Relaxed surfaces of Cd4Te6Cl6O13 (P-1)

Miller indices refer to the conventional cell with roughly a = 7.9 Å, b = 9.9 Å, c = 14.0 Å, alpha = 75.4°, beta = 74.2°, gamma = 90.0°. A slab's termination, or an adsorbate's site, needn't be the most stable one. Unless it was free, the lattice is the bulk crystal's, which may come from another functional.

A (001) slab (8 Cd, 12 Cl, 26 O and 12 Te atoms), relaxed in r2SCAN+rVV10 with the first 23 atoms held:
58
Lattice="7.8923 0 0 -0.0443 9.8686 0 0 0 26.1727" pbc="T T F"
Cd 0.728 5.124 11.439
O 0.48 7.504 11.41
Cd 4.688 5.12 11.486
O 5.046 8.035 11.493
O 4.803 2.835 11.76
O 0.757 2.784 11.865
O 3.414 0.716 12.371
Te 2.538 8.85 12.359
Te 6.985 8.813 12.395
O 6.313 0.847 12.62
O 6.641 5.649 12.602
O 2.661 5.708 12.605
O 0.866 9.79 12.651
Te 4.863 1.923 13.377
Te 0.769 2.503 13.712
O 2.693 3.11 13.877
O 6.606 3.096 13.936
O 4.65 4.593 13.9
O 0.688 4.449 14.039
Te 2.783 5.036 14.336
Te 6.519 5.046 14.354
Cl 4.699 7.568 14.667
Cl 0.736 7.362 14.774
Cl 2.667 9.553 7.211
Cl 6.886 9.625 7.239
Te 1.149 1.845 7.566
Te 4.866 2.039 7.609
O 6.901 2.653 7.772
O 2.952 2.587 7.905
O 0.976 3.966 7.989
O 4.921 3.991 8.019
Te 6.859 4.558 8.243
Te 2.629 5.069 8.562
O 1.206 6.207 9.287
O 6.64 7.176 9.328
O 4.922 1.436 9.363
O 0.994 1.451 9.366
O 4.145 6.359 9.603
Te 0.497 8.15 9.558
Te 4.934 8.089 9.612
O 6.848 4.248 10.078
O 2.74 4.214 10.202
Cd 6.88 1.947 10.529
Cd 2.921 1.952 10.479
O 2.526 8.928 10.475
O 7.074 9.47 10.559
Cl 2.72 0.299 15.818
Cl 6.728 0.3 15.864
Cd 4.699 8.51 17.038
Cl 0.789 3.548 17.13
Cl 4.74 3.557 17.119
Cd 0.748 8.51 17.066
Cd 2.765 1.981 17.714
Cd 6.705 1.989 17.752
Cl 2.733 7.271 18.017
Cl 6.66 7.265 18.026
Cl 0.792 0.646 18.904
Cl 4.723 0.641 18.883

A (011) slab (16 Cd, 24 Cl, 52 O and 24 Te atoms), relaxed in r2SCAN+rVV10:
116
Lattice="7.8923 0 0 -3.8372 14.4169 0 0 0 31.7641" pbc="T T F"
Cl 4.797 2.677 7.623
O 2.789 7.091 7.647
O -1.117 7.232 7.608
Cl 0.831 3.136 7.964
Te -1.312 5.472 8.016
Te 3.034 5.343 8.062
Te -2.879 10.962 8.616
Te 0.927 11.013 8.611
O 4.815 5.621 8.849
O 1.113 9.197 8.832
O 4.843 9.154 8.902
O -0.968 10.679 8.888
Cl -1.062 14.059 8.969
Cl 2.974 14.145 8.966
O 2.986 11.097 9.227
Cd 4.776 1.208 9.631
Cd -0.937 8.325 9.62
Cd 0.861 1.277 9.675
Cd 2.934 8.192 9.717
O -0.623 5.806 9.766
O 2.405 5.664 9.856
O -2.889 11.511 10.488
O 0.954 11.547 10.48
Cl 2.86 2.704 10.849
Cl 6.708 2.76 10.845
O 0.907 7.481 11.076
Te 2.911 11.565 11.142
Te 0.86 5.618 11.188
O 4.675 7.454 11.172
O -1.033 9.657 11.592
O 2.872 9.774 11.644
Te 4.742 5.682 11.754
Te -1.155 11.484 11.89
Cl 4.808 0.038 12.137
Cl 0.822 0.084 12.127
O 2.746 5.702 12.418
O -1.191 5.835 12.373
Cd 0.815 8.822 12.935
Cd 4.7 8.879 13.017
O -2.635 11.168 13.114
Cd 2.808 1.667 13.195
Cd 6.753 1.673 13.17
O 0.27 11.068 13.372
O 4.717 6.281 13.641
O 0.775 6.438 13.656
O 2.741 8.108 13.988
O -1.205 8.16 14.044
O 2.771 11.683 13.95
Cl 4.775 3.15 14.056
Cl 0.839 3.157 14.064
Te -1.103 6.316 14.292
Te 2.639 6.276 14.308
Te 1.1 11.872 14.927
Te 4.54 11.902 14.931
Cl 2.794 0.047 15.129
Cl 6.754 0.199 15.241
O 4.458 9.971 15.207
O 1.164 10.186 15.764
O -1.385 11.45 16
Cl 4.754 7.02 16.523
Cl 0.822 7.172 16.635
O 3.213 11.665 16.557
Te 3.131 9.734 16.833
Te -1.322 9.763 16.837
Te 0.977 0.942 17.456
Te 4.719 0.903 17.472
Cl 2.777 4.061 17.7
Cl 6.733 4.069 17.708
O 0.984 13.476 17.72
O 4.9 9.952 17.814
O -2.962 13.527 17.777
O 2.841 0.781 18.108
O 6.792 0.938 18.123
O -0.492 10.567 18.392
Cd 4.756 5.546 18.594
Cd 0.808 5.552 18.569
O 2.414 10.467 18.65
Cd 2.971 12.757 18.747
Cd -1.036 12.813 18.829
O 0.87 1.517 19.346
O 4.807 1.384 19.391
Cl 2.794 7.135 19.637
Cl -1.192 7.181 19.627
Te 0.934 10.152 19.874
Te 6.766 1.537 20.01
O -3.093 11.862 20.12
O 0.812 11.979 20.172
Te 2.756 1.601 20.576
Te 4.76 10.071 20.622
O 2.996 14.182 20.592
O -1.128 14.155 20.689
Cl 0.756 4.515 20.915
Cl 4.801 4.459 20.919
O -1.175 10.088 21.284
O 2.668 10.125 21.276
O 1.211 1.555 21.908
O 4.239 1.412 21.998
Cd -3.156 13.444 22.047
Cd 2.754 5.941 22.089
Cd -1.16 6.011 22.133
Cd 0.716 13.311 22.144
O 4.685 10.539 22.537
Cl 4.697 7.491 22.798
Cl 0.841 7.577 22.795
O 6.693 1.598 22.915
O 0.746 10.957 22.876
O -1.334 12.439 22.932
O 2.828 12.482 22.862
Te 2.657 10.674 23.148
Te -1.148 10.623 23.153
Te 4.928 1.746 23.748
Te 0.581 1.875 23.702
Cl 2.785 4.083 23.8
O 0.826 0.128 24.117
Cl -1.181 4.541 24.141
O 0.896 14.404 24.156

A (01-1) slab (16 Cd, 24 Cl, 52 O and 24 Te atoms), relaxed in r2SCAN+rVV10 with the first 48 atoms held:
116
Lattice="7.8923 0 0 -3.7487 18.6513 0 0 0 28.7045" pbc="T T F"
O 3.242 14.332 11.616
Te -2.783 14.953 11.622
Te 1.373 14.973 11.628
O -0.688 14.325 11.816
O 5.2 13.249 12.63
Cl 1.026 0.347 12.711
Cl 4.99 0.352 12.738
O 0.786 8.409 12.685
O 1.286 13.28 12.682
Te -0.601 6.783 12.886
Te 2.844 6.782 12.937
Te -0.769 12.698 12.933
O 5.352 7.97 12.994
Te 3.029 12.049 13.095
O 4.478 10.481 13.21
O 1.579 10.749 13.298
O 1.172 5.903 13.381
O 6.575 5.258 14.046
O -0.91 10.104 13.963
O 3.676 5.526 14.134
Te 5.125 3.959 14.249
O 2.802 8.037 14.35
Te 1.031 3.309 14.411
Te 5.31 9.225 14.407
Te 0.863 9.224 14.457
Cl -0.764 15.66 14.633
Cl 3.164 15.655 14.605
O 6.868 2.727 14.662
O 2.955 2.758 14.713
O -0.524 7.598 14.659
O 0.95 1.682 15.527
Te 6.781 1.034 15.716
Te 3.046 1.054 15.722
O 4.913 1.675 15.728
O 1.019 4.389 15.934
O 5.065 4.426 16.046
Cl 5.168 12.7 16.027
Cl 1.17 12.731 16.058
Cd -0.772 5.906 16.333
Cd -2.754 15.306 16.272
Cd 1.206 15.326 16.285
Cd 3.16 5.936 16.37
O 1.207 7.092 16.804
O 5.187 7.136 16.765
Cl 3.149 9.907 16.957
Cl -2.75 17.727 17.022
Cl -0.781 9.832 17.177
Cl 1.213 17.653 17.243
Te 5.494 11.145 7.412
O -1.098 12.453 7.442
Te 1.107 10.371 7.517
O 2.967 9.698 7.554
O -1.004 9.808 7.735
Cl 6.971 4.311 7.859
Cl 3.045 4.359 7.88
O 0.947 8.681 8.455
O 4.937 8.683 8.606
Te 3.054 8.1 8.747
Te -1.161 7.96 8.913
O 1.241 11.418 9.039
O 4.847 11.487 9.116
Cl 4.967 1.158 9.237
Cl 1.075 1.197 9.254
Cd 5.002 3.706 9.387
Cd 1.065 3.757 9.411
Cd -0.691 13.124 9.531
Cd 3.212 13.006 9.672
O -2.672 14.13 9.942
O 1.268 14.103 9.956
Cl 0.981 6.306 10.195
Cl 3.21 16.883 10.206
Cl 5.117 6.253 10.325
Cl -0.695 16.812 10.27
O 2.957 8.941 10.401
O -1.013 8.969 10.456
Cd 3.022 0.596 11.003
Cd 6.949 0.645 10.987
Cd 1.022 10.104 11.03
Cd 4.947 10.073 10.969
Cl 6.959 3.333 11.312
Cl 3.034 3.415 11.332
O 3.077 11.517 11.316
O -0.749 11.619 11.382
O 2.919 1.813 17.424
O 6.925 1.87 17.364
Cd 4.943 2.906 17.846
Cd 0.997 3.013 17.81
Cd -0.787 12.321 18.037
Cd 3.168 12.308 18.007
Cl -0.804 14.89 18.134
Cl 3.208 14.876 18.13
O 3.066 4.517 18.152
O -0.786 4.592 18.281
Te 5.063 7.946 18.433
Te 1.327 7.961 18.437
O 3.191 7.293 18.561
O -0.74 7.364 18.795
O 0.616 1.39 19.486
O 5.155 6.25 19.519
Cl 1.204 11.773 19.549
Cl 5.123 11.751 19.549
O 5.426 1.162 19.642
O 1.226 6.254 19.556
Te -0.816 5.664 19.79
Te 3.821 18.352 19.804
Te 2.999 5.031 19.92
Te -0.621 18.254 19.858
O 4.537 3.604 20.165
O 1.555 3.691 20.166
O -2.444 17.485 20.291
O 2.741 1.187 21.036
O 0.388 17.397 21.046
O 7.005 3.111 21.058
Te 5.335 2.176 21.179
Te 0.966 2.122 21.305
O 7.45 0.491 21.552

A (101) slab (16 Cd, 24 Cl, 52 O and 24 Te atoms), relaxed in r2SCAN+rVV10 with the first 50 atoms held:
116
Lattice="9.8687 0 0 3.5655 13.5853 0 0 0 29.5375" pbc="T T F"
O 11.274 8.155 11.557
O 7.467 10.24 11.755
O 6.206 8.032 11.885
Cd 5.085 10.196 11.989
Cl 3.578 3.412 12.078
Cd 8.337 3.405 12.088
O 12.614 10.597 12.135
O 9.751 11.304 12.505
Te 12.333 12.355 12.7
O 4.411 12.688 12.73
Cl 9.346 5.604 12.78
Te 5.123 6.876 13.035
Cl 7.323 13.371 13.01
O 2.453 6.317 13.069
O 8.882 8.736 13.401
O 4.211 8.402 13.574
Cd 4.978 1.904 13.679
Cl 9.717 1.898 13.686
Cd 11.795 8.631 13.756
Te 8.803 10.525 14.008
O 5.661 10.726 14.186
Cl 6.682 3.788 14.312
O 12.931 11.933 14.588
Te 2.002 5.341 14.717
O 6.325 7.399 14.725
O 10.534 10.283 14.813
Te 4.988 12.341 14.82
O 3.927 5.748 14.95
Cl 6.61 0.309 15.225
O 11.197 6.956 15.352
Te 8.055 7.157 15.529
Cd 5.064 9.05 15.781
Cl 3.576 2.198 15.851
Cd 8.314 2.192 15.858
O 2.778 9.28 15.963
O 7.977 8.946 16.137
Cl 9.535 4.311 16.528
Te 11.735 10.806 16.503
O 4.537 11.364 16.468
O 2.579 4.993 16.807
Te 4.525 5.327 16.837
Cl 7.512 12.078 16.758
O 7.107 6.378 17.032
Cd 4.955 0.692 17.449
O 4.244 7.085 17.402
Cl 9.715 0.685 17.46
Cd 11.773 7.486 17.548
O 10.652 9.649 17.653
O 9.392 7.442 17.783
O 5.584 9.527 17.981
O 6.285 9.938 7.195
Te 11.888 7.723 7.282
O 3.871 8.233 7.354
Cl 6.751 2.6 7.839
O 11.036 9.24 7.769
Te 7.934 9.622 7.961
Cl 9.354 6.403 8.203
Cl 3.804 4.745 8.374
Cd 4.991 11.061 8.451
O 12.698 11.386 8.497
Cd 8.281 4.268 8.682
O 8.069 11.335 8.719
O 0.741 -0.001 8.756
Te 12.156 13.084 8.992
O 2.475 7.3 9.15
Cl 3.709 0.832 9.178
Te 4.493 7.605 9.226
O 7.153 8.709 9.48
Cd 4.886 3.013 9.835
O 4.214 9.324 9.916
Cd 11.748 9.865 10.029
Cl 9.978 3.079 10.101
O 10.728 12.052 10.066
O 9.462 9.808 10.309
O 5.604 11.887 10.416
Te 1.513 0.074 10.565
Cl 6.691 4.992 10.592
Te 8.861 11.643 10.664
O 12.891 13.242 10.792
O 3.877 6.818 11.082
Te 1.948 6.408 11.214
Te 8.125 8.505 11.275
Cl 6.6 1.57 11.452
Cl 6.693 2.527 18.085
Te 8.733 9.177 18.263
Te 5.041 11.273 18.323
O 3.113 10.864 18.455
O 3.967 4.439 18.745
Te 7.997 6.039 18.874
Cl 10.167 12.69 18.946
Te 1.911 4.022 18.973
O 11.255 5.795 19.122
O 7.397 7.874 19.228
Cl 3.315 1.017 19.437
O 6.13 5.629 19.471
Cd 5.111 7.816 19.509
O 2.776 8.357 19.621
Cd 8.406 1.084 19.702
O 9.705 8.973 20.057
Te 12.365 10.076 20.311
Cl 9.584 3.265 20.36
O 4.514 10.382 20.388
Te 4.702 4.598 20.546
O 2.683 4.098 20.782
O 8.789 6.347 20.818
Cd 8.577 13.414 20.856
O 4.16 6.296 21.04
Cd 1.999 6.621 21.087
Cl 13.054 12.937 21.163
Cl 7.505 11.278 21.335
Te 8.924 8.06 21.577
Cl 6.542 1.497 21.698
O 5.823 8.441 21.769
O 3.118 9.449 22.183
O 10.573 7.743 22.342
Te 4.97 9.959 22.255
